Relaxed structures from a DFT study of these cases:
- MoCl5 adsorbed on a full inhibitor layer of trichloro(propyl)silane (bound by Si(nPr)Cl3 → SiC3H7Cl2* + Cl*; 1.7 per nm²) on bare TiN(100)
- the reaction [C3H7Cl2Si]* + MoCl5 → Cl* + [C3H7Cl2Si]MoCl4* at a full inhibitor layer of trichloro(propyl)silane (bound by Si(nPr)Cl3 → SiC3H7Cl2* + Cl*; 1.7 per nm²) on bare TiN(100)
- MoCl5 adsorbed on a full inhibitor layer of trichloro(propyl)silane (bound by Si(nPr)Cl3 → SiC3H7Cl2* + Cl*; 1.7 per nm²), less one molecule per cell, on bare TiN(100)
- the reaction MoCl5 → MoCl4* + Cl* at a full inhibitor layer of trichloro(propyl)silane (bound by Si(nPr)Cl3 → SiC3H7Cl2* + Cl*; 1.7 per nm²), less one molecule per cell, on bare TiN(100)

They can include metastable forms and reference structures, such as a clean host or a free molecule. Learned potentials proposed many of the starting structures, and made any amorphous part.

A slab (C9Cl14H21MoN80Si3Ti80, net moment 2.3 μB), relaxed in r2SCAN+rVV10 with the first 80 atoms held:
208
Lattice="13.3585 0 0 0 13.3585 0 0 0 27.5" pbc="T T F"
N 0 0 6
N 6.679 0 6
Ti 4.676 0.668 6
Ti 11.355 0.668 6
N 2.672 1.336 6
N 9.351 1.336 6
Ti 0.668 2.004 6
Ti 7.347 2.004 6
N 5.343 2.672 6
N 12.023 2.672 6
Ti 3.34 3.34 6
Ti 10.019 3.34 6
N 1.336 4.008 6
N 8.015 4.008 6
Ti 6.011 4.676 6
Ti 12.691 4.676 6
N 4.008 5.343 6
N 10.687 5.343 6
Ti 2.004 6.011 6
Ti 8.683 6.011 6
N 0 6.679 6
N 6.679 6.679 6
Ti 4.676 7.347 6
Ti 11.355 7.347 6
N 2.672 8.015 6
N 9.351 8.015 6
Ti 0.668 8.683 6
Ti 7.347 8.683 6
N 5.343 9.351 6
N 12.023 9.351 6
Ti 3.34 10.019 6
Ti 10.019 10.019 6
N 1.336 10.687 6
N 8.015 10.687 6
Ti 6.011 11.355 6
Ti 12.691 11.355 6
N 4.008 12.023 6
N 10.687 12.023 6
Ti 2.004 12.691 6
Ti 8.683 12.691 6
Ti 0 0 8.112
Ti 6.679 0 8.112
N 4.676 0.668 8.112
N 11.355 0.668 8.112
Ti 2.672 1.336 8.112
Ti 9.351 1.336 8.112
N 0.668 2.004 8.112
N 7.347 2.004 8.112
Ti 5.343 2.672 8.112
Ti 12.023 2.672 8.112
N 3.34 3.34 8.112
N 10.019 3.34 8.112
Ti 1.336 4.008 8.112
Ti 8.015 4.008 8.112
N 6.011 4.676 8.112
N 12.691 4.676 8.112
Ti 4.008 5.343 8.112
Ti 10.687 5.343 8.112
N 2.004 6.011 8.112
N 8.683 6.011 8.112
Ti 0 6.679 8.112
Ti 6.679 6.679 8.112
N 4.676 7.347 8.112
N 11.355 7.347 8.112
Ti 2.672 8.015 8.112
Ti 9.351 8.015 8.112
N 0.668 8.683 8.112
N 7.347 8.683 8.112
Ti 5.343 9.351 8.112
Ti 12.023 9.351 8.112
N 3.34 10.019 8.112
N 10.019 10.019 8.112
Ti 1.336 10.687 8.112
Ti 8.015 10.687 8.112
N 6.011 11.355 8.112
N 12.691 11.355 8.112
Ti 4.008 12.023 8.112
Ti 10.687 12.023 8.112
N 2.004 12.691 8.112
N 8.683 12.691 8.112
N 6.679 0 10.245
Ti 4.661 0.698 10.222
Ti 11.358 0.651 10.23
Ti 0.694 2.004 10.232
Ti 7.354 2.02 10.235
N 5.343 2.673 10.233
N 12.023 2.666 10.247
Ti 3.337 3.338 10.241
Ti 10.009 3.353 10.235
Ti 5.999 4.654 10.231
Ti 12.67 4.68 10.218
Ti 2.016 6.001 10.245
Ti 8.709 5.984 10.226
N 6.682 6.679 10.249
Ti 11.355 7.348 10.22
Ti 4.656 7.356 10.239
N 2.663 8.009 10.24
N 9.348 8.017 10.246
Ti 0.667 8.695 10.241
Ti 7.341 8.704 10.239
N 5.342 9.347 10.25
Ti 3.338 9.992 10.228
Ti 10.041 10.032 10.23
Ti 6.018 11.335 10.23
Ti 12.686 11.344 10.235
N 4.006 12.024 10.243
N 10.692 12.023 10.229
Ti 1.983 12.692 10.23
Ti 8.7 12.678 10.221
N 2.672 1.334 10.258
N 9.353 1.337 10.255
N 1.332 4.009 10.265
N 8.011 4.009 10.251
N 4.008 5.342 10.261
N 10.687 5.345 10.262
N 0.005 6.68 10.251
N 12.027 9.348 10.268
N 1.337 10.687 10.256
N 8.023 10.686 10.253
N 13.356 13.357 10.26
Ti 12.011 2.676 12.244
Ti 6.675 6.693 12.235
Ti 9.353 8.017 12.24
Ti 4.014 12.029 12.233
Ti 6.674 13.355 12.237
N 4.692 0.657 12.341
N 11.349 0.676 12.296
Ti 9.338 1.327 12.329
N 0.662 1.995 12.303
N 7.35 1.993 12.339
Ti 5.353 2.65 12.345
N 3.334 3.341 12.324
N 10.021 3.337 12.346
Ti 8.025 4.019 12.329
N 6.018 4.693 12.274
N 12.674 4.68 12.272
Ti 4.005 5.344 12.34
N 8.682 6.024 12.327
Ti 13.356 6.673 12.251
N 4.685 7.34 12.341
N 11.354 7.345 12.284
N 0.662 8.677 12.337
Ti 5.353 9.359 12.329
N 3.351 10.031 12.27
N 10.019 10.011 12.302
Ti 1.337 10.694 12.327
Ti 8.003 10.69 12.333
N 12.694 11.345 12.338
Ti 10.711 12.012 12.328
N 2.012 12.687 12.316
N 8.671 12.695 12.273
Ti 0.007 0.023 12.379
Ti 2.681 1.326 12.371
Ti 1.331 3.99 12.395
N 1.997 6.009 12.378
Ti 2.67 7.992 12.36
N 7.355 8.677 12.378
N 6.008 11.368 12.351
Ti 10.694 5.348 12.524
Ti 12.026 9.341 12.511
Cl 13.172 0.12 14.776
Cl 2.895 1.244 14.842
Cl 0.926 3.895 14.768
Cl 10.822 5.426 14.774
Cl 11.887 9.21 14.787
Cl 9.298 0.961 14.88
Si 5.604 3.351 14.877
Cl 7.652 4.18 14.885
Cl 4.379 5.189 14.931
Si 2.906 8.759 14.891
Cl 5.02 9.432 14.906
Cl 1.83 10.663 14.89
Cl 8.212 11.004 14.897
Si 10.084 12.234 14.882
H 6.105 0.458 15.195
H 0.644 6.977 15.376
C 6.025 0.329 16.285
Mo 0.958 1.829 16.304
H 4.994 0.04 16.498
C 0.657 6.852 16.468
H 6.681 12.863 16.565
C 5.513 2.805 16.666
H 1.221 5.944 16.683
C 2.727 8.298 16.702
C 10.597 12.088 16.674
H 7.451 1.855 16.827
H 12.982 6.694 16.777
H 10.969 11.066 16.806
H 11.466 12.746 16.783
Cl 12.189 2.415 16.923
H 4.464 2.585 16.884
H 3.332 7.399 16.87
C 6.403 1.609 17.02
H 0.681 8.955 16.96
C 1.28 8.059 17.149
H 5.777 3.677 17.275
H 3.191 9.107 17.277
H 9.143 0.066 17.555
Cl 1.333 0.02 17.678
Cl 2.119 3.216 17.738
H 8.718 11.726 17.686
C 9.555 12.428 17.743
H 6.326 1.432 18.097
H 1.273 7.907 18.232
C 10.169 12.393 19.138
H 10.987 13.113 19.215
H 10.574 11.404 19.362
H 9.428 12.636 19.901

A slab (C9Cl14H21MoN80Si3Ti80, net moment 2.3 μB), relaxed in r2SCAN+rVV10 with the first 80 atoms held:
208
Lattice="13.3585 0 0 0 13.3585 0 0 0 27.5" pbc="T T F"
N 0 0 6
N 6.679 0 6
Ti 4.676 0.668 6
Ti 11.355 0.668 6
N 2.672 1.336 6
N 9.351 1.336 6
Ti 0.668 2.004 6
Ti 7.347 2.004 6
N 5.343 2.672 6
N 12.023 2.672 6
Ti 3.34 3.34 6
Ti 10.019 3.34 6
N 1.336 4.008 6
N 8.015 4.008 6
Ti 6.011 4.676 6
Ti 12.691 4.676 6
N 4.008 5.343 6
N 10.687 5.343 6
Ti 2.004 6.011 6
Ti 8.683 6.011 6
N 0 6.679 6
N 6.679 6.679 6
Ti 4.676 7.347 6
Ti 11.355 7.347 6
N 2.672 8.015 6
N 9.351 8.015 6
Ti 0.668 8.683 6
Ti 7.347 8.683 6
N 5.343 9.351 6
N 12.023 9.351 6
Ti 3.34 10.019 6
Ti 10.019 10.019 6
N 1.336 10.687 6
N 8.015 10.687 6
Ti 6.011 11.355 6
Ti 12.691 11.355 6
N 4.008 12.023 6
N 10.687 12.023 6
Ti 2.004 12.691 6
Ti 8.683 12.691 6
Ti 0 0 8.112
Ti 6.679 0 8.112
N 4.676 0.668 8.112
N 11.355 0.668 8.112
Ti 2.672 1.336 8.112
Ti 9.351 1.336 8.112
N 0.668 2.004 8.112
N 7.347 2.004 8.112
Ti 5.343 2.672 8.112
Ti 12.023 2.672 8.112
N 3.34 3.34 8.112
N 10.019 3.34 8.112
Ti 1.336 4.008 8.112
Ti 8.015 4.008 8.112
N 6.011 4.676 8.112
N 12.691 4.676 8.112
Ti 4.008 5.343 8.112
Ti 10.687 5.343 8.112
N 2.004 6.011 8.112
N 8.683 6.011 8.112
Ti 0 6.679 8.112
Ti 6.679 6.679 8.112
N 4.676 7.347 8.112
N 11.355 7.347 8.112
Ti 2.672 8.015 8.112
Ti 9.351 8.015 8.112
N 0.668 8.683 8.112
N 7.347 8.683 8.112
Ti 5.343 9.351 8.112
Ti 12.023 9.351 8.112
N 3.34 10.019 8.112
N 10.019 10.019 8.112
Ti 1.336 10.687 8.112
Ti 8.015 10.687 8.112
N 6.011 11.355 8.112
N 12.691 11.355 8.112
Ti 4.008 12.023 8.112
Ti 10.687 12.023 8.112
N 2.004 12.691 8.112
N 8.683 12.691 8.112
N 6.679 0 10.245
Ti 4.662 0.698 10.221
Ti 11.358 0.651 10.229
Ti 0.695 2.004 10.231
Ti 7.354 2.02 10.235
N 5.343 2.673 10.232
N 12.023 2.667 10.246
Ti 3.337 3.338 10.241
Ti 10.008 3.354 10.234
Ti 5.998 4.654 10.231
Ti 12.671 4.68 10.218
Ti 2.016 6.001 10.246
Ti 8.709 5.984 10.226
N 6.681 6.679 10.249
Ti 11.355 7.349 10.22
Ti 4.655 7.356 10.24
N 2.663 8.009 10.24
N 9.348 8.017 10.246
Ti 0.667 8.695 10.242
Ti 7.341 8.705 10.239
N 5.342 9.347 10.25
Ti 3.338 9.992 10.229
Ti 10.042 10.032 10.23
Ti 6.018 11.335 10.23
Ti 12.687 11.344 10.235
N 4.006 12.024 10.243
N 10.692 12.023 10.229
Ti 1.983 12.693 10.231
Ti 8.701 12.678 10.222
N 13.356 -0.001 10.259
N 2.672 1.334 10.258
N 9.353 1.337 10.255
N 1.332 4.009 10.265
N 8.01 4.009 10.251
N 4.008 5.342 10.261
N 10.688 5.345 10.261
N 0.005 6.68 10.251
N 12.027 9.348 10.268
N 1.337 10.687 10.256
N 8.024 10.687 10.253
Ti 12.01 2.677 12.242
Ti 6.674 6.693 12.235
Ti 9.352 8.017 12.24
Ti 4.014 12.029 12.233
Ti 6.674 13.355 12.237
N 4.692 0.657 12.339
N 11.35 0.677 12.296
Ti 9.337 1.327 12.329
N 0.662 1.995 12.301
N 7.35 1.993 12.34
Ti 5.354 2.651 12.345
N 3.334 3.341 12.325
N 10.022 3.337 12.345
Ti 8.027 4.02 12.329
N 6.018 4.694 12.274
N 12.674 4.681 12.271
Ti 4.003 5.344 12.341
N 8.682 6.024 12.327
Ti 13.356 6.673 12.251
N 4.685 7.34 12.342
N 11.354 7.345 12.284
N 0.662 8.677 12.337
Ti 5.354 9.36 12.329
N 3.351 10.032 12.27
N 10.02 10.012 12.302
Ti 1.335 10.695 12.327
Ti 8.003 10.691 12.333
N 12.695 11.346 12.338
Ti 10.712 12.012 12.328
N 2.012 12.687 12.316
N 8.671 12.696 12.274
Ti 0.007 0.025 12.379
Ti 2.682 1.326 12.371
Ti 1.33 3.989 12.395
N 1.996 6.008 12.379
Ti 2.672 7.993 12.36
N 7.355 8.677 12.379
N 6.008 11.369 12.352
Ti 10.694 5.349 12.524
Ti 12.026 9.34 12.511
Cl 13.168 0.128 14.776
Cl 2.902 1.246 14.84
Cl 0.902 3.878 14.767
Cl 10.822 5.425 14.775
Cl 11.888 9.209 14.788
Cl 9.304 0.963 14.88
Si 5.606 3.351 14.878
Cl 7.652 4.184 14.885
Cl 4.375 5.184 14.933
Si 2.905 8.761 14.891
Cl 5.019 9.435 14.908
Cl 1.827 10.665 14.889
Cl 8.215 11.005 14.897
Si 10.088 12.235 14.882
H 6.113 0.46 15.19
H 0.648 6.969 15.37
C 6.034 0.329 16.279
Mo 0.964 1.821 16.313
H 5.002 0.039 16.492
C 0.664 6.842 16.461
H 6.69 12.862 16.556
C 5.519 2.802 16.666
H 1.235 5.937 16.672
C 2.725 8.299 16.701
C 10.6 12.085 16.674
H 7.46 1.855 16.82
H 12.991 6.675 16.772
H 10.96 11.058 16.805
H 11.476 12.733 16.786
H 4.472 2.578 16.886
H 3.336 7.404 16.87
C 6.412 1.607 17.016
Cl 12.206 2.382 16.991
H 0.676 8.944 16.957
C 1.279 8.051 17.145
H 5.782 3.674 17.276
H 3.183 9.111 17.277
H 9.171 0.082 17.565
Cl 1.366 0.004 17.669
Cl 2.129 3.219 17.736
H 8.71 11.749 17.676
C 9.561 12.434 17.743
H 6.338 1.428 18.093
H 1.271 7.897 18.228
C 10.168 12.37 19.14
H 11 13.071 19.23
H 10.551 11.37 19.355
H 9.429 12.619 19.903

A slab (C9Cl9H21N80Si3Ti80), relaxed in r2SCAN+rVV10 with the first 80 atoms held:
202
Lattice="13.3585 0 0 0 13.3585 0 0 0 27.5" pbc="T T F"
N 0 0 6
N 6.679 0 6
Ti 4.676 0.668 6
Ti 11.355 0.668 6
N 2.672 1.336 6
N 9.351 1.336 6
Ti 0.668 2.004 6
Ti 7.347 2.004 6
N 5.343 2.672 6
N 12.023 2.672 6
Ti 3.34 3.34 6
Ti 10.019 3.34 6
N 1.336 4.008 6
N 8.015 4.008 6
Ti 6.011 4.676 6
Ti 12.691 4.676 6
N 4.008 5.343 6
N 10.687 5.343 6
Ti 2.004 6.011 6
Ti 8.683 6.011 6
N 0 6.679 6
N 6.679 6.679 6
Ti 4.676 7.347 6
Ti 11.355 7.347 6
N 2.672 8.015 6
N 9.351 8.015 6
Ti 0.668 8.683 6
Ti 7.347 8.683 6
N 5.343 9.351 6
N 12.023 9.351 6
Ti 3.34 10.019 6
Ti 10.019 10.019 6
N 1.336 10.687 6
N 8.015 10.687 6
Ti 6.011 11.355 6
Ti 12.691 11.355 6
N 4.008 12.023 6
N 10.687 12.023 6
Ti 2.004 12.691 6
Ti 8.683 12.691 6
Ti 0 0 8.112
Ti 6.679 0 8.112
N 4.676 0.668 8.112
N 11.355 0.668 8.112
Ti 2.672 1.336 8.112
Ti 9.351 1.336 8.112
N 0.668 2.004 8.112
N 7.347 2.004 8.112
Ti 5.343 2.672 8.112
Ti 12.023 2.672 8.112
N 3.34 3.34 8.112
N 10.019 3.34 8.112
Ti 1.336 4.008 8.112
Ti 8.015 4.008 8.112
N 6.011 4.676 8.112
N 12.691 4.676 8.112
Ti 4.008 5.343 8.112
Ti 10.687 5.343 8.112
N 2.004 6.011 8.112
N 8.683 6.011 8.112
Ti 0 6.679 8.112
Ti 6.679 6.679 8.112
N 4.676 7.347 8.112
N 11.355 7.347 8.112
Ti 2.672 8.015 8.112
Ti 9.351 8.015 8.112
N 0.668 8.683 8.112
N 7.347 8.683 8.112
Ti 5.343 9.351 8.112
Ti 12.023 9.351 8.112
N 3.34 10.019 8.112
N 10.019 10.019 8.112
Ti 1.336 10.687 8.112
Ti 8.015 10.687 8.112
N 6.011 11.355 8.112
N 12.691 11.355 8.112
Ti 4.008 12.023 8.112
Ti 10.687 12.023 8.112
N 2.004 12.691 8.112
N 8.683 12.691 8.112
N 6.676 0.001 10.248
Ti 4.651 0.698 10.217
Ti 11.34 0.657 10.236
Ti 0.695 1.997 10.221
Ti 7.353 2.016 10.239
N 5.349 2.672 10.223
N 12.024 2.667 10.245
Ti 3.352 3.321 10.229
Ti 10.008 3.351 10.234
N 1.333 4.013 10.247
Ti 6 4.658 10.229
Ti 12.655 4.686 10.22
Ti 2.023 6.021 10.239
Ti 8.711 5.983 10.23
N 6.684 6.679 10.248
Ti 4.66 7.357 10.237
Ti 11.357 7.353 10.225
N 2.664 8.013 10.231
N 9.348 8.017 10.248
Ti 0.665 8.691 10.242
Ti 7.343 8.703 10.239
N 5.343 9.349 10.249
Ti 3.335 9.99 10.23
Ti 10.039 10.034 10.236
Ti 6.016 11.338 10.233
Ti 12.681 11.334 10.237
N 4.009 12.021 10.241
N 10.693 12.024 10.227
Ti 2.003 12.696 10.226
Ti 8.703 12.677 10.224
N 2.669 1.333 10.266
N 9.349 1.338 10.252
N 8.01 4.008 10.255
N 4.009 5.34 10.255
N 10.687 5.346 10.27
N 0.004 6.678 10.251
N 12.025 9.347 10.274
N 1.336 10.688 10.256
N 8.022 10.687 10.254
N 13.355 13.354 10.252
Ti 12.014 2.678 12.234
Ti 1.343 4.003 12.236
Ti 6.68 6.692 12.235
Ti 9.354 8.016 12.244
Ti 4.007 12.035 12.232
Ti 6.676 13.355 12.234
Ti 0.008 0.011 12.252
N 4.681 0.657 12.341
N 11.369 0.678 12.344
Ti 9.338 1.335 12.317
N 0.65 2.011 12.336
N 7.345 1.992 12.34
Ti 5.339 2.642 12.327
N 3.328 3.341 12.312
N 10.019 3.333 12.342
Ti 8.015 4.017 12.325
N 6.015 4.693 12.28
N 12.704 4.668 12.33
Ti 4.009 5.35 12.319
N 8.677 6.022 12.339
Ti 13.355 6.672 12.253
N 4.687 7.339 12.341
N 11.354 7.34 12.294
Ti 2.673 7.993 12.34
N 0.663 8.677 12.339
Ti 5.354 9.36 12.32
N 3.351 10.034 12.277
N 10.015 10.013 12.311
Ti 1.332 10.689 12.316
Ti 8.002 10.688 12.32
Ti 10.712 12.019 12.33
N 2.003 12.688 12.322
N 8.666 12.698 12.28
N 1.998 6 12.377
N 7.355 8.678 12.382
N 6.006 11.369 12.358
N 12.7 11.359 12.364
Ti 2.663 1.332 12.466
Ti 10.687 5.344 12.496
Ti 12.026 9.344 12.491
Cl 2.601 1.333 14.798
Si 5.535 3.306 14.842
Cl 10.761 5.369 14.79
Cl 11.883 9.202 14.798
Cl 9.265 0.974 14.906
Cl 7.57 4.122 14.947
H 0.733 6.855 14.925
Si 2.921 8.713 14.851
Cl 1.845 10.62 14.935
Si 10.037 12.248 14.85
H 12.371 0.466 15.014
Cl 4.325 5.151 14.956
Cl 5.011 9.392 14.954
Cl 8.191 11.056 14.958
H 5.434 0.568 15.698
H 13.257 12.448 15.7
C 12.782 0.044 15.943
H 1.408 5.646 16.019
C 0.747 6.515 15.97
H 13.091 6.2 16.213
H 0.2 0.727 16.284
H 6.938 1.116 16.425
C 5.327 2.554 16.545
C 5.852 1.112 16.556
C 2.661 8.088 16.604
C 10.663 12.134 16.617
H 3.357 7.252 16.742
H 11.118 11.141 16.699
H 4.255 2.564 16.767
H 0.542 8.489 16.788
C 1.222 7.638 16.884
C 11.68 13.222 16.982
H 11.161 0.815 17.127
H 5.829 3.164 17.304
H 2.971 8.875 17.3
H 9.806 12.152 17.3
C 5.488 0.364 17.834
H 5.874 12.701 17.815
H 1.154 7.304 17.925
H 12.134 12.97 17.945
H 4.404 0.314 17.954
H 5.901 0.867 18.712

A slab (C9Cl9H21N80Si3Ti80), relaxed in r2SCAN+rVV10 with the first 80 atoms held:
202
Lattice="13.3585 0 0 0 13.3585 0 0 0 27.5" pbc="T T F"
N 0 0 6
N 6.679 0 6
Ti 4.676 0.668 6
Ti 11.355 0.668 6
N 2.672 1.336 6
N 9.351 1.336 6
Ti 0.668 2.004 6
Ti 7.347 2.004 6
N 5.343 2.672 6
N 12.023 2.672 6
Ti 3.34 3.34 6
Ti 10.019 3.34 6
N 1.336 4.008 6
N 8.015 4.008 6
Ti 6.011 4.676 6
Ti 12.691 4.676 6
N 4.008 5.343 6
N 10.687 5.343 6
Ti 2.004 6.011 6
Ti 8.683 6.011 6
N 0 6.679 6
N 6.679 6.679 6
Ti 4.676 7.347 6
Ti 11.355 7.347 6
N 2.672 8.015 6
N 9.351 8.015 6
Ti 0.668 8.683 6
Ti 7.347 8.683 6
N 5.343 9.351 6
N 12.023 9.351 6
Ti 3.34 10.019 6
Ti 10.019 10.019 6
N 1.336 10.687 6
N 8.015 10.687 6
Ti 6.011 11.355 6
Ti 12.691 11.355 6
N 4.008 12.023 6
N 10.687 12.023 6
Ti 2.004 12.691 6
Ti 8.683 12.691 6
Ti 0 0 8.112
Ti 6.679 0 8.112
N 4.676 0.668 8.112
N 11.355 0.668 8.112
Ti 2.672 1.336 8.112
Ti 9.351 1.336 8.112
N 0.668 2.004 8.112
N 7.347 2.004 8.112
Ti 5.343 2.672 8.112
Ti 12.023 2.672 8.112
N 3.34 3.34 8.112
N 10.019 3.34 8.112
Ti 1.336 4.008 8.112
Ti 8.015 4.008 8.112
N 6.011 4.676 8.112
N 12.691 4.676 8.112
Ti 4.008 5.343 8.112
Ti 10.687 5.343 8.112
N 2.004 6.011 8.112
N 8.683 6.011 8.112
Ti 0 6.679 8.112
Ti 6.679 6.679 8.112
N 4.676 7.347 8.112
N 11.355 7.347 8.112
Ti 2.672 8.015 8.112
Ti 9.351 8.015 8.112
N 0.668 8.683 8.112
N 7.347 8.683 8.112
Ti 5.343 9.351 8.112
Ti 12.023 9.351 8.112
N 3.34 10.019 8.112
N 10.019 10.019 8.112
Ti 1.336 10.687 8.112
Ti 8.015 10.687 8.112
N 6.011 11.355 8.112
N 12.691 11.355 8.112
Ti 4.008 12.023 8.112
Ti 10.687 12.023 8.112
N 2.004 12.691 8.112
N 8.683 12.691 8.112
N 6.676 0 10.248
Ti 4.652 0.698 10.218
Ti 11.339 0.658 10.236
Ti 0.695 1.997 10.22
Ti 7.352 2.016 10.24
N 5.349 2.672 10.225
N 12.023 2.667 10.246
Ti 3.352 3.321 10.227
Ti 10.007 3.351 10.234
N 1.333 4.013 10.246
Ti 5.999 4.657 10.229
Ti 12.654 4.685 10.22
Ti 2.024 6.022 10.238
Ti 8.712 5.983 10.23
N 6.684 6.679 10.248
Ti 4.66 7.358 10.236
Ti 11.357 7.352 10.224
N 2.665 8.014 10.231
N 9.348 8.017 10.248
Ti 0.666 8.691 10.24
Ti 7.343 8.703 10.239
N 5.343 9.349 10.25
Ti 3.335 9.99 10.23
Ti 10.039 10.034 10.234
Ti 6.016 11.339 10.234
Ti 12.682 11.335 10.236
N 4.009 12.022 10.243
N 10.693 12.023 10.225
Ti 2.004 12.697 10.226
Ti 8.703 12.675 10.225
N 2.669 1.334 10.265
N 9.348 1.337 10.253
N 8.01 4.008 10.255
N 4.009 5.34 10.254
N 10.687 5.345 10.269
N 0.004 6.678 10.251
N 12.026 9.347 10.272
N 1.336 10.688 10.256
N 8.022 10.687 10.253
N 13.355 13.354 10.252
Ti 12.012 2.677 12.236
Ti 1.342 4.003 12.235
Ti 6.679 6.692 12.234
Ti 9.355 8.014 12.244
Ti 4.007 12.035 12.234
Ti 6.674 13.354 12.236
Ti 0.009 0.012 12.253
N 4.679 0.659 12.344
N 11.368 0.678 12.348
Ti 9.335 1.331 12.32
N 0.648 2.012 12.33
N 7.343 1.992 12.342
Ti 5.339 2.646 12.329
N 3.328 3.342 12.31
N 10.018 3.332 12.342
Ti 8.015 4.017 12.327
N 6.014 4.693 12.28
N 12.704 4.667 12.329
Ti 4.009 5.351 12.318
N 8.677 6.022 12.339
Ti 13.356 6.672 12.253
N 4.687 7.34 12.34
N 11.354 7.34 12.293
Ti 2.673 7.993 12.34
N 0.664 8.677 12.338
Ti 5.354 9.36 12.321
N 3.351 10.034 12.277
N 10.017 10.012 12.306
Ti 1.332 10.688 12.316
Ti 8.004 10.686 12.322
Ti 10.716 12.021 12.327
N 2.004 12.69 12.322
N 8.666 12.695 12.282
N 1.997 6 12.377
N 7.355 8.678 12.38
N 6.007 11.369 12.36
N 12.701 11.359 12.363
Ti 2.665 1.333 12.465
Ti 10.688 5.345 12.497
Ti 12.026 9.343 12.487
Cl 2.565 1.36 14.795
Cl 10.773 5.366 14.792
Si 2.916 8.718 14.849
Cl 11.885 9.202 14.796
Si 10.052 12.234 14.847
Cl 9.226 0.941 14.91
Si 5.538 3.315 14.854
Cl 7.576 4.136 14.939
Cl 4.317 5.16 14.934
H 0.737 6.83 14.938
Cl 1.836 10.625 14.932
Cl 8.245 10.978 14.944
H 12.32 0.545 15.03
Cl 5.006 9.402 14.95
H 6.088 0.458 15.077
H 13.266 12.564 15.715
C 12.744 0.135 15.959
H 1.457 5.637 16.024
C 0.773 6.49 15.982
C 5.862 0.27 16.135
H 4.802 0.013 16.191
H 13.129 6.151 16.239
H 0.127 0.85 16.312
H 6.449 12.764 16.443
C 5.341 2.726 16.629
C 2.665 8.097 16.605
C 10.673 12.135 16.618
H 3.375 7.274 16.746
H 11.162 11.159 16.701
H 4.276 2.512 16.762
H 0.54 8.463 16.796
H 7.246 1.738 16.893
C 1.234 7.623 16.891
C 6.184 1.495 16.984
C 11.646 13.26 16.993
H 11.09 0.832 17.14
H 5.588 3.567 17.286
H 2.962 8.893 17.296
H 9.812 12.121 17.295
H 1.176 7.291 17.933
H 6.016 1.25 18.038
H 12.107 13.02 17.955
